Relaxed crystal structures

PrB4 (P4/mbm), relaxed in r2SCAN:
{"group": "P4/mbm", "cell": {"a": 7.274, "c": 4.144}, "sites": [["Pr", "4g", 0.1826, 0.6826, 0], ["B", "4e", 0, 0, 0.2053], ["B", "4h", 0.4113, 0.9113, 0.5], ["B", "8j", 0.0387, 0.1733, 0.5]]}

LiB2C2 (P-3m1), relaxed in r2SCAN:
{"group": "P-3m1", "cell": {"a": 2.705, "c": 6.697}, "sites": [["Li", "1a", 0, 0, 0], ["B", "2d", "1/3", "2/3", 0.2656], ["C", "2d", "1/3", "2/3", 0.7437]]}

Mg2NbB6 (P6/mmm), relaxed in r2SCAN:
{"group": "P6/mmm", "cell": {"a": 3.052, "c": 10.535}, "sites": [["Nb", "1a", 0, 0, 0], ["Mg", "2e", 0, 0, 0.3373], ["B", "4h", "1/3", "2/3", 0.1624], ["B", "2d", "1/3", "2/3", 0.5]]}

Mg4B7F (P-3m1), relaxed in r2SCAN:
{"group": "P-3m1", "cell": {"a": 3.062, "c": 29.125}, "sites": [["F", "2d", "1/3", "2/3", 0.0446], ["Mg", "2c", 0, 0, 0.0782], ["Mg", "2c", 0, 0, 0.1996], ["Mg", "2c", 0, 0, 0.3195], ["Mg", "2c", 0, 0, 0.4399], ["B", "2d", "1/3", "2/3", 0.1398], ["B", "2d", "1/3", "2/3", 0.2594], ["B", "2d", "1/3", "2/3", 0.3799], ["B", "2d", "1/3", "2/3", 0.4999], ["B", "2d", "1/3", "2/3", 0.6203], ["B", "2d", "1/3", "2/3", 0.7403], ["B", "2d", "1/3", "2/3", 0.8613]]}

Mg3MoB8 (P6/mmm), relaxed in r2SCAN:
{"group": "P6/mmm", "cell": {"a": 3.029, "c": 14.007}, "sites": [["Mo", "1a", 0, 0, 0], ["Mg", "2e", 0, 0, 0.2519], ["Mg", "1b", 0, 0, 0.5], ["B", "4h", "1/3", "2/3", 0.1199], ["B", "4h", "1/3", "2/3", 0.3746]]}

Mg3B4O (P-3m1), relaxed in r2SCAN:
{"group": "P-3m1", "cell": {"a": 3.046, "c": 56.55}, "sites": [["Mg", "1a", 0, 0, 0], ["O", "2d", "1/3", "2/3", 0.0212], ["Mg", "2d", "1/3", "2/3", 0.9576], ["O", "2c", 0, 0, 0.0637], ["Mg", "2d", "1/3", "2/3", 0.0849], ["O", "2d", "1/3", "2/3", 0.894], ["Mg", "2c", 0, 0, 0.128], ["Mg", "2c", 0, 0, 0.1904], ["Mg", "2c", 0, 0, 0.2521], ["Mg", "2c", 0, 0, 0.3141], ["Mg", "2c", 0, 0, 0.3761], ["Mg", "2c", 0, 0, 0.438], ["Mg", "1b", 0, 0, 0.5], ["B", "2d", "1/3", "2/3", 0.159], ["B", "2d", "1/3", "2/3", 0.2213], ["B", "2d", "1/3", "2/3", 0.2831], ["B", "2d", "1/3", "2/3", 0.3451], ["B", "2d", "1/3", "2/3", 0.407], ["B", "2d", "1/3", "2/3", 0.469], ["B", "2d", "1/3", "2/3", 0.531], ["B", "2d", "1/3", "2/3", 0.5929], ["B", "2d", "1/3", "2/3", 0.6549], ["B", "2d", "1/3", "2/3", 0.7168], ["B", "2d", "1/3", "2/3", 0.7789], ["B", "2d", "1/3", "2/3", 0.8406]]}

Mg3B4O (P3m1), relaxed in r2SCAN:
{"group": "P3m1", "cell": {"a": 3.097, "c": 19.522}, "sites": [["Mg", "1a", 0, 0, 0], ["O", "1b", "1/3", "2/3", 0.0435], ["Mg", "1b", "1/3", "2/3", 0.1411], ["O", "1a", 0, 0, 0.1819], ["Mg", "1a", 0, 0, 0.2798], ["Mg", "1a", 0, 0, 0.449], ["Mg", "1a", 0, 0, 0.6257], ["Mg", "1a", 0, 0, 0.8059], ["B", "1b", "1/3", "2/3", 0.3584], ["B", "1c", "2/3", "1/3", 0.3583], ["B", "1b", "1/3", "2/3", 0.5364], ["B", "1c", "2/3", "1/3", 0.5366], ["B", "1b", "1/3", "2/3", 0.7154], ["B", "1c", "2/3", "1/3", 0.7154], ["B", "1b", "1/3", "2/3", 0.8948], ["B", "1c", "2/3", "1/3", 0.8947]]}
